Triclinic Fr2Ag3Au3S4 from first principles

This crystal was modelled from FrCu3S2 (P-3m1; itself a constructed crystal) by replacing Cu by Ag, then replacing 50% of the Ag by Au in an ordered pattern.

We optimised the atoms and lattice with plane-wave PBEsol in our DFT code, keeping the symmetry. We then ran the hybrid HSE06 (VASP) on the result. For comparison we relaxed it with the machine-learned potential PET-MAD-S 1.6.

Computing times, on virtual CPUs of a shared AMD EPYC server
Method | k-points | One run
PBEsol (our DFT code) | 4×4×4 | 1.9 min on 1 CPU
r2SCAN (our DFT code) | 4×4×4 | 61 s on 2 CPUs
DD-PBE0 (our DFT code) | 3×3×3 | 96 s on 4 CPUs
HSE06 (VASP) | 3×3×3 | not given
PET-MAD-S 1.6 | n/a | under 1 s on 1 CPU
One run is the wall time to compute the 12-atom cell from scratch, at fixed geometry with those k-points, plus any analysis of its bands, orbitals and charges, which differs between methods. One run of DD-PBE0 (our DFT code) leaves out the run for its permittivity. Semilocal runs correct the energies, forces and stresses of HSE06 (VASP) for a coarse k-mesh, and a single run's time leaves them out.

The formation energy's elemental references include the S8 molecule. The HSE06 k-mesh is coarse, which can put its gap about 0.05 eV off.

The crystal is triclinic (P-1). Its primitive cell in fractional coordinates:
a, b, c = 5.867, 8.426, 8.546 Å; α, β, γ = 76.16°, 110.17°, 112.89°
S 0.1106 0.4448 0.7809
S 0.6221 0.9541 0.2808
S 0.8894 0.5552 0.2191
S 0.3779 0.0459 0.7192
Au 0.7465 0.2545 0.2474
Au 0.2535 0.7455 0.7526
Au 0 0 0.5
Ag 0 0.5 0
Ag 0.5 0 0.5
Ag 0.5 0.5 0
Fr 0 0 0
Fr 0.5 0.5 0.5

Property | Method and value
Band gap (eV) | PBEsol gives 1.56, HSE06 gives 2.46
Formation energy (eV/atom) | PBEsol gives −0.431, PET-MAD-S 1.6 gives −0.544
Volume per atom (Å³) | PBEsol gives 30.22, PET-MAD-S 1.6 gives 31.11
Bulk modulus (GPa) | PBEsol gives 12, PET-MAD-S 1.6 gives 11

In PBEsol the gap is indirect; the valence edge is mainly S p and Au d. BEEF-vdW in the program VASP disagrees on the volume per atom, giving 34.61 Å³.

At 0 K, PBEsol finds a vibration that is very soft or unstable, though r2SCAN in our DFT code finds no imaginary vibration at the zone centre.